Relaxed structures: I4/mmm In(110) on Pm-3m ZrRu(100)

1 cell of In(110) on 1 of ZrRu(100), with [1-1-1] along [010]; the film is strained by −1.6% and −2.5% in the plane and +4.6% along its normal. The learned potential PET-MAD placed the film on the substrate, for up to three pairs of terminations. DFT then relaxed up to 6 Å on each side of the interface, with the rest of the substrate held and the rest of the film rigid, and the same atoms of each slab alone.

The interface (In5Ru4Zr4), relaxed in r2SCAN+rVV10:
13
Lattice="3.2541 0 0 0 3.2541 0 0 0 36" pbc="T T F"
Zr 0 0.003 6.519
Ru 1.626 1.625 8.072
Zr 0.004 0.003 9.764
Ru 1.627 1.627 11.386
Zr 3.254 0.001 13.011
Ru 1.626 1.629 14.599
Zr 3.252 0.004 16.274
Ru 1.626 1.631 17.768
In 3.252 0.005 19.436
In 0.007 0.011 22.369
In 1.636 1.638 24.754
In 0.009 0.003 27.156
In 1.636 1.633 29.57

The strained slab of I4/mmm In(110) alone (In5), relaxed in r2SCAN+rVV10:
5
Lattice="3.2541 0 0 0 3.2541 0 0 0 23.04" pbc="T T F"
In 1.639 1.638 6.452
In 0.013 0.012 9.014
In 1.641 1.641 11.519
In 0.013 0.005 13.921
In 1.64 1.636 16.336

The interface (In5Ru4Zr4), relaxed in r2SCAN+rVV10:
13
Lattice="3.2541 0 0 0 3.2541 0 0 0 38.4" pbc="T T F"
Ru 1.625 1.621 7.659
Zr 3.253 3.247 8.912
Ru 1.626 1.624 10.645
Zr 0 0 12.203
Ru 1.618 1.628 13.856
Zr 3.238 0.003 15.46
Ru 1.601 1.63 17.093
Zr 3.218 0.002 18.725
In 1.579 1.63 20.847
In 3.162 1.63 23.504
In 1.451 0.006 25.959
In 3.078 1.624 28.361
In 1.451 0.001 30.775
